Relaxed structures from a DFT study of S on As's site at the As core of the 90° Shockley partial in GaAs (F-43m)

They can include metastable forms and reference structures, such as a clean host or a free molecule. Learned potentials proposed many of the starting structures, and made any amorphous part.

The defect in the dipole's cell (As287Ga288S, charge +1), relaxed in r2SCAN:
576
Lattice="19.6274 -19.6999 0.0151 21.968 19.6999 -0.0305 0 0 16.0337" pbc="T T T"
As 22.622 -13.532 0.005
As 10.975 -10.278 0.011
As 17.966 -10.252 0.006
As 24.878 -10.229 0.005
Ga 20.285 -9.433 0.007
As 20.32 -6.976 0.011
As 27.199 -6.983 0.012
Ga 15.698 -6.152 0.003
Ga 29.501 -6.191 0.029
Ga 8.601 -6.134 0.01
Ga 22.637 -6.149 0.011
As 8.511 -3.668 0.013
As 15.821 -3.692 0.004
As 22.749 -3.695 0.017
As 29.542 -3.749 0.03
Ga 3.819 -2.873 0.003
Ga 18.183 -2.877 0.011
Ga 25.065 -2.859 0.007
As 18.516 -0.43 0.011
As 25.37 -0.416 0.005
Ga 1.12 0.423 -0.002
Ga 20.844 0.423 0
As 28.122 2.815 0.004
As 35.436 2.818 -0.015
As 21.139 2.87 0.006
As 14.351 3.002 0
Ga 23.475 3.702 0.006
Ga 16.643 3.752 0.002
As 30.593 6.048 0.007
As 16.711 6.186 0.006
As 23.583 6.16 0.003
Ga 32.922 6.924 -0.016
Ga 19.008 6.992 0
Ga 25.914 6.973 0.007
As 12.131 9.426 -0.012
As 19.027 9.438 -0.003
As 25.949 9.436 -0.004
Ga 14.429 10.222 0.015
Ga 28.278 10.245 0.001
Ga 21.325 10.263 -0.01
As 14.401 12.661 0.042
As 21.287 12.719 -0.021
As 28.252 12.716 -0.015
Ga 16.691 13.467 -0.022
Ga 23.589 13.54 -0.021
As 3.472 -0.417 0.055
Ga 7.899 0.427 0.067
Ga 30.535 3.539 0.05
Ga 31.841 -3.021 0.186
Ga 13.897 0.619 0.252
As 32.357 -0.634 0.626
Ga 11.623 0.619 1.336
As 34.667 -0.616 1.702
Ga 12.175 -6.071 1.945
As 12.234 -3.581 1.862
Ga 39.297 0.432 1.949
As 10.964 2.938 1.906
As 16.984 -16.818 1.992
Ga 19.285 -15.981 2.003
As 19.168 -13.531 2.006
As 26.042 -13.498 1.992
Ga 14.462 -12.756 2.007
Ga 21.471 -12.707 2.007
As 14.462 -10.272 2.005
As 21.437 -10.255 2.009
As 28.305 -10.251 1.997
Ga 30.616 -9.5 2.007
Ga 9.815 -9.412 2.019
Ga 16.796 -9.441 2.013
Ga 23.739 -9.425 2.012
As 30.605 -7.078 2.013
As 16.836 -6.972 2.021
As 23.766 -6.976 2.014
As 9.828 -6.915 2.01
Ga 19.173 -6.158 2.018
Ga 26.071 -6.163 2.012
As 5.03 -3.678 2.016
As 19.294 -3.697 2.029
As 26.156 -3.711 2.012
Ga 35.097 -3.024 1.977
Ga 21.632 -2.862 2.02
Ga 28.463 -2.916 2.028
Ga 14.671 -2.827 1.988
As 28.7 -0.458 1.965
As 21.916 -0.411 2.024
Ga 17.482 0.425 2.033
Ga 24.255 0.432 1.996
As 4.237 2.876 1.995
As 17.713 2.874 2.01
As 24.616 2.874 2.013
Ga 34.138 3.558 1.985
Ga 20.023 3.7 2.012
Ga 26.994 3.673 2.014
Ga 6.487 3.767 1.962
Ga 13.211 3.827 1.98
As 27.079 6.14 2.011
As 34.093 6.061 1.982
As 13.267 6.244 2.006
As 20.129 6.154 2.006
Ga 29.435 6.914 2.02
Ga 8.7 7.022 1.954
Ga 15.576 6.989 2.009
Ga 22.44 6.985 2.006
As 15.581 9.423 2.013
As 22.475 9.444 1.998
As 29.464 9.409 2.001
Ga 17.875 10.239 2.002
Ga 24.79 10.267 1.998
As 17.838 12.686 1.992
As 24.765 12.729 1.987
Ga 20.124 13.521 1.984
Ga 27.084 13.556 1.992
As 20.017 15.975 1.966
Ga 22.296 16.813 1.967
As 21.989 19.272 1.967
Ga 32.892 -6.3 2.097
Ga 7.348 -2.811 2.056
As 15.176 -0.406 2.071
Ga 4.642 0.432 2.052
As 31.689 2.744 2.105
As 32.853 -3.876 2.198
As 7.031 -0.353 2.197
Ga 30.97 0.372 2.38
As 11.758 -0.37 3.673
Ga 35.705 0.408 3.815
Ga 11.171 -2.771 3.919
As 38.096 -0.431 3.883
Ga 9.855 3.816 3.938
As 20.439 -16.822 4.007
Ga 22.726 -15.984 4.012
As 15.674 -13.547 4.005
As 22.615 -13.537 4.012
Ga 17.995 -12.719 4.009
Ga 24.904 -12.711 4.011
As 10.98 -10.274 4.018
As 17.969 -10.26 4.012
As 24.863 -10.269 4.014
Ga 27.158 -9.47 4.006
Ga 13.301 -9.401 4.001
Ga 20.287 -9.439 4.014
As 20.325 -6.982 4.017
As 27.155 -7.04 4.015
As 13.322 -6.909 3.984
Ga 29.465 -6.329 4.016
Ga 22.639 -6.151 4.017
Ga 15.678 -6.12 4.023
Ga 8.673 -6.027 4.02
As 29.449 -3.919 4.01
As 36.243 -3.766 3.995
As 22.753 -3.697 4.02
As 15.771 -3.65 4.037
As 8.695 -3.512 4.025
Ga 3.795 -2.886 4.009
Ga 18.153 -2.857 4.03
Ga 25.07 -2.873 4.016
As 3.462 -0.428 4.011
As 25.325 -0.42 4.012
Ga 1.138 0.428 3.985
Ga 27.635 0.392 3.955
As 28.137 2.822 4.038
As 35.417 2.849 3.965
As 14.287 2.885 3.97
As 21.143 2.873 4.019
As 7.572 2.995 3.988
Ga 16.588 3.692 4.009
Ga 23.48 3.708 4.015
Ga 37.752 3.695 3.958
As 16.684 6.143 4.012
As 9.844 6.242 3.952
As 23.592 6.168 4.011
Ga 32.935 6.93 3.996
Ga 12.137 7.025 4.01
Ga 18.987 6.963 4.009
Ga 25.925 6.988 4.009
As 12.129 9.448 4.014
As 19.016 9.413 4.002
As 25.969 9.457 4.001
Ga 14.443 10.192 4.028
Ga 21.315 10.249 4.001
Ga 28.304 10.281 4
As 21.279 12.705 3.989
As 28.309 12.77 3.99
Ga 16.693 13.483 3.999
Ga 23.58 13.528 3.988
As 23.467 15.985 3.974
Ga 18.858 16.817 3.957
As 18.486 -0.41 4.086
Ga 14.06 0.42 4.066
Ga 20.837 0.425 4.052
Ga 30.561 3.593 4.105
As 30.593 6.082 4.057
As 14.43 12.616 4.054
Ga 31.666 -3.052 4.2
Ga 8.054 0.611 4.262
As 31.143 -0.65 4.707
Ga 10.321 0.614 5.353
As 28.872 -0.615 5.807
As 34.816 -0.482 5.861
Ga 39.257 0.42 5.904
As 10.941 2.933 5.919
As 21.987 19.284 5.949
As 16.961 -16.826 5.999
Ga 19.27 -15.993 6.009
As 19.159 -13.539 6.017
As 26.042 -13.496 6.028
Ga 14.506 -12.709 6.01
Ga 21.465 -12.716 6.019
As 21.431 -10.262 6.021
As 28.308 -10.25 6.011
As 14.484 -10.239 6.002
Ga 30.611 -9.475 6.036
Ga 9.817 -9.411 6.023
Ga 16.814 -9.427 6.015
Ga 23.732 -9.435 6.017
As 16.853 -6.965 6.014
As 23.757 -6.987 6.023
As 30.605 -7.049 6.043
As 9.829 -6.916 6.024
Ga 19.188 -6.152 6.021
Ga 26.064 -6.193 6.023
Ga 12.173 -6.069 6.008
As 5.007 -3.705 6.007
As 19.312 -3.695 6.023
As 26.129 -3.748 6.027
As 12.226 -3.575 6.006
Ga 28.432 -3.018 5.999
Ga 21.652 -2.863 6.029
Ga 35.088 -2.947 5.981
Ga 7.318 -2.834 6.01
As 21.972 -0.415 6.041
Ga 4.489 0.436 6.037
Ga 24.302 0.437 6.038
As 4.232 2.888 6.005
As 17.693 2.868 6.022
As 24.616 2.882 6.025
Ga 13.232 3.734 5.98
Ga 20.015 3.692 6.02
Ga 26.978 3.691 6.016
Ga 34.235 3.68 6.012
Ga 6.497 3.768 6.019
As 20.123 6.15 6.016
As 34.155 6.144 5.996
As 13.255 6.176 6.002
As 27.075 6.154 6.019
Ga 8.706 7.016 5.973
Ga 15.56 6.96 6.017
Ga 22.437 6.978 6.013
Ga 29.422 6.955 6.038
As 15.581 9.395 6.027
As 22.472 9.436 6.007
As 29.458 9.436 6.014
Ga 17.874 10.222 6.004
Ga 24.788 10.255 6.005
As 17.846 12.667 5.991
As 24.757 12.716 5.993
Ga 20.124 13.528 5.989
Ga 27.074 13.535 5.989
As 20.017 15.986 5.966
Ga 22.297 16.823 5.974
Ga 32.906 -6.302 6.065
As 32.88 -3.874 6.114
Ga 14.636 -2.797 6.065
As 6.784 -0.413 6.098
Ga 17.326 0.426 6.089
As 31.911 2.812 6.113
As 14.927 -0.343 6.206
Ga 32.58 0.428 6.343
As 10.193 -0.397 7.677
Ga 35.942 0.381 7.839
Ga 10.828 -2.797 7.92
As 38.243 -0.44 7.942
Ga 9.869 3.787 7.937
As 20.433 -16.822 8.016
Ga 22.722 -15.985 8.024
As 15.68 -13.535 8.018
As 22.622 -13.531 8.024
Ga 17.998 -12.709 8.024
Ga 24.903 -12.668 8.02
As 10.982 -10.265 8.031
As 17.97 -10.249 8.024
As 24.879 -10.227 8.023
Ga 13.312 -9.427 8.012
Ga 20.29 -9.429 8.026
Ga 27.183 -9.422 8.015
As 20.328 -6.971 8.03
As 27.205 -6.978 8.029
As 13.354 -6.95 7.992
Ga 29.511 -6.19 8.044
Ga 8.601 -6.133 8.028
Ga 15.703 -6.147 8.022
Ga 22.648 -6.145 8.032
As 36.246 -3.798 7.967
As 8.51 -3.667 8.032
As 15.827 -3.687 8.023
As 22.771 -3.686 8.036
As 29.565 -3.736 8.04
Ga 3.818 -2.873 8.021
Ga 18.19 -2.872 8.034
Ga 25.099 -2.861 8.038
As 18.53 -0.426 8.036
As 25.517 -0.419 7.977
Ga 1.116 0.423 8.017
Ga 20.866 0.423 8.037
Ga 27.918 0.413 7.983
As 35.447 2.816 7.993
As 7.623 2.894 8.003
As 21.142 2.871 8.027
As 28.186 2.854 7.998
As 14.348 3.003 8.019
Ga 23.479 3.704 8.03
Ga 37.754 3.706 7.988
Ga 16.64 3.755 8.022
As 30.605 6.087 8.033
As 9.837 6.217 7.973
As 16.708 6.188 8.026
As 23.584 6.161 8.022
Ga 32.939 6.943 8.005
Ga 12.135 6.997 8.005
Ga 19.005 6.994 8.018
Ga 25.917 6.969 8.026
As 12.129 9.426 8.017
As 19.025 9.44 8.016
As 25.95 9.433 8.014
Ga 14.437 10.193 8.03
Ga 28.276 10.249 8.019
Ga 21.323 10.266 8.008
As 21.285 12.721 7.998
As 28.251 12.718 8.003
Ga 16.697 13.461 7.989
Ga 23.588 13.542 7.997
As 23.48 16 7.983
Ga 18.863 16.796 7.973
As 3.469 -0.417 8.073
Ga 7.898 0.427 8.086
Ga 30.595 3.596 8.079
As 14.419 12.623 8.051
Ga 31.888 -3.042 8.165
Ga 13.894 0.62 8.27
As 32.474 -0.653 8.573
Ga 11.619 0.62 9.358
As 34.731 -0.624 9.701
As 12.234 -3.58 9.88
As 10.962 2.939 9.925
As 16.983 -16.819 10.013
Ga 19.284 -15.981 10.023
As 19.17 -13.53 10.025
As 26.044 -13.493 10.011
Ga 14.467 -12.755 10.024
Ga 21.473 -12.704 10.026
As 14.466 -10.27 10.022
As 21.443 -10.25 10.028
As 28.306 -10.241 10.017
Ga 30.61 -9.477 10.033
Ga 9.817 -9.409 10.04
Ga 16.8 -9.437 10.031
Ga 23.746 -9.417 10.031
As 16.843 -6.968 10.039
As 23.78 -6.967 10.034
As 30.6 -7.048 10.047
As 9.829 -6.913 10.028
Ga 19.182 -6.152 10.037
Ga 12.175 -6.07 9.963
Ga 26.087 -6.147 10.033
As 5.028 -3.677 10.034
As 19.313 -3.691 10.046
As 26.191 -3.695 10.043
Ga 35.126 -3.038 9.983
Ga 21.657 -2.855 10.042
Ga 14.671 -2.827 10.005
As 22 -0.41 10.032
Ga 17.48 0.428 10.049
Ga 24.384 0.418 10.019
Ga 39.282 0.43 9.97
As 4.237 2.879 10.013
As 17.712 2.877 10.028
As 24.641 2.87 10.023
Ga 34.152 3.554 10.002
Ga 20.023 3.705 10.029
Ga 27.016 3.654 10.041
Ga 6.487 3.771 9.981
Ga 13.209 3.828 10
As 27.09 6.128 10.023
As 34.101 6.059 9.998
As 13.267 6.244 10.027
As 20.128 6.158 10.023
Ga 29.437 6.927 10.045
Ga 8.701 7.029 9.973
Ga 15.576 6.989 10.031
Ga 22.439 6.987 10.024
As 15.581 9.422 10.04
As 22.474 9.446 10.015
As 29.464 9.418 10.021
Ga 17.873 10.243 10.02
Ga 24.79 10.267 10.015
As 17.836 12.689 10.011
As 24.764 12.73 10.005
Ga 20.121 13.524 10.002
Ga 27.083 13.557 10.01
As 20.012 15.978 9.984
Ga 22.292 16.815 9.985
As 21.978 19.274 9.986
Ga 32.907 -6.335 10.09
Ga 28.505 -2.901 10.055
Ga 7.346 -2.81 10.074
As 28.812 -0.45 10.074
As 15.174 -0.405 10.088
Ga 4.639 0.433 10.071
As 31.712 2.745 10.125
As 32.897 -3.923 10.161
As 7.029 -0.352 10.216
Ga 31.109 0.341 10.295
As 11.759 -0.372 11.691
Ga 11.171 -2.772 11.936
As 38.084 -0.432 11.912
Ga 35.677 0.384 11.867
As 20.441 -16.818 12.026
Ga 22.728 -15.977 12.031
As 15.671 -13.553 12.023
As 22.622 -13.528 12.03
Ga 17.992 -12.72 12.027
Ga 24.912 -12.695 12.029
As 10.981 -10.28 12.036
As 17.971 -10.261 12.03
As 24.879 -10.248 12.033
Ga 13.301 -9.404 12.018
Ga 20.29 -9.436 12.032
Ga 27.175 -9.43 12.026
As 20.334 -6.978 12.035
As 27.189 -6.991 12.039
As 13.323 -6.911 12.001
Ga 29.489 -6.21 12.05
Ga 15.678 -6.12 12.039
Ga 22.651 -6.142 12.038
Ga 8.673 -6.027 12.038
As 36.239 -3.764 12.024
As 22.781 -3.689 12.04
As 8.695 -3.512 12.042
Ga 3.791 -2.885 12.027
Ga 18.157 -2.856 12.041
As 3.456 -0.426 12.029
Ga 1.131 0.429 12.004
Ga 20.86 0.422 12.044
As 35.411 2.831 11.989
As 14.288 2.885 11.986
As 21.151 2.872 12.028
As 7.573 2.998 12.005
Ga 16.587 3.695 12.027
Ga 23.491 3.7 12.029
Ga 37.744 3.687 11.981
Ga 9.855 3.82 11.956
As 16.683 6.146 12.033
As 9.844 6.246 11.97
As 23.596 6.163 12.022
Ga 32.937 6.922 12.013
Ga 12.137 7.032 12.027
Ga 18.986 6.966 12.026
Ga 25.929 6.981 12.022
As 19.014 9.417 12.02
As 12.129 9.456 12.031
As 25.97 9.452 12.014
Ga 21.313 10.251 12.019
Ga 28.303 10.283 12.019
As 21.276 12.708 12.008
As 28.308 12.772 12.008
Ga 16.69 13.488 12.019
Ga 23.578 13.53 12.005
As 23.462 15.986 11.993
Ga 18.855 16.819 11.98
As 29.499 -3.775 12.082
As 15.773 -3.65 12.051
Ga 31.774 -3.017 12.132
Ga 25.105 -2.855 12.058
As 18.5 -0.409 12.088
As 25.443 -0.415 12.053
Ga 14.059 0.42 12.082
As 28.145 2.82 12.069
Ga 30.542 3.589 12.111
As 30.597 6.079 12.07
Ga 14.441 10.205 12.053
As 14.423 12.631 12.08
S 32.016 -0.701 12.152
Ga 27.816 0.357 12.184
Ga 8.055 0.613 12.279
Ga 10.321 0.615 13.369
Ga 39.246 0.417 13.931
As 10.943 2.934 13.935
As 16.959 -16.827 14.019
Ga 19.268 -15.992 14.027
As 19.16 -13.537 14.034
As 26.045 -13.491 14.044
Ga 14.488 -12.73 14.027
Ga 21.467 -12.711 14.036
As 14.475 -10.255 14.019
As 21.438 -10.256 14.038
As 28.312 -10.24 14.027
Ga 30.612 -9.455 14.047
Ga 9.816 -9.415 14.039
Ga 16.806 -9.436 14.031
Ga 23.74 -9.419 14.034
As 16.849 -6.972 14.029
As 23.775 -6.97 14.042
As 9.828 -6.919 14.039
Ga 19.183 -6.156 14.035
Ga 12.172 -6.072 14.024
Ga 26.082 -6.148 14.045
As 5.007 -3.704 14.023
As 19.309 -3.699 14.034
As 12.226 -3.577 14.022
Ga 21.648 -2.866 14.037
Ga 35.095 -2.93 14.019
Ga 7.317 -2.833 14.027
As 34.81 -0.476 13.952
As 21.961 -0.418 14.04
Ga 24.291 0.426 14.03
As 4.235 2.89 14.021
As 17.695 2.866 14.034
As 24.617 2.875 14.038
Ga 34.196 3.627 14.027
Ga 13.233 3.733 13.996
Ga 20.018 3.69 14.03
Ga 26.981 3.695 14.047
Ga 6.498 3.773 14.035
As 20.125 6.148 14.029
As 34.135 6.105 14.015
As 13.257 6.176 14.015
As 27.072 6.157 14.035
Ga 8.708 7.024 13.989
Ga 15.558 6.968 14.037
Ga 22.44 6.975 14.026
As 22.472 9.434 14.02
As 29.458 9.43 14.03
Ga 17.873 10.226 14.024
Ga 24.788 10.253 14.018
As 17.841 12.671 14.013
As 24.757 12.714 14.008
Ga 20.12 13.53 14.009
Ga 27.074 13.535 14.006
As 20.011 15.988 13.991
Ga 22.292 16.824 13.994
As 21.981 19.284 13.971
As 30.603 -7.025 14.057
Ga 32.894 -6.249 14.084
As 32.867 -3.811 14.144
As 26.189 -3.704 14.061
Ga 14.636 -2.798 14.078
Ga 28.468 -2.798 14.077
As 29.083 -0.455 14.102
As 6.783 -0.412 14.112
Ga 4.489 0.437 14.051
Ga 17.329 0.424 14.092
As 31.854 2.738 14.097
Ga 29.421 6.946 14.054
As 15.577 9.407 14.051
As 14.929 -0.344 14.218
Ga 32.46 0.332 14.261
As 10.193 -0.397 15.691
Ga 10.828 -2.797 15.935
Ga 27.728 0.359 15.913
Ga 35.932 0.387 15.903
As 20.435 -16.823 16.032
Ga 22.722 -15.985 16.039
As 15.674 -13.537 16.035
Ga 17.994 -12.711 16.039
Ga 24.902 -12.668 16.036
Ga 13.305 -9.436 16.026
Ga 27.18 -9.424 16.031
As 13.349 -6.957 16.007
As 36.236 -3.794 16.004
As 38.234 -0.438 15.975
As 7.625 2.894 16.018
Ga 37.745 3.706 16.004
Ga 9.87 3.787 15.952
As 9.839 6.218 15.986
Ga 12.138 6.996 16.015
As 23.482 15.998 15.998
Ga 18.855 16.798 16
